Relaxed crystal structures

Ti3Pt (Pm-3n), relaxed in OFR2:
{"group": "Pm-3n", "cell": {"a": 4.995}, "sites": [["Ti", "6c", 0.25, 0, 0.5], ["Pt", "2a", 0, 0, 0]]}
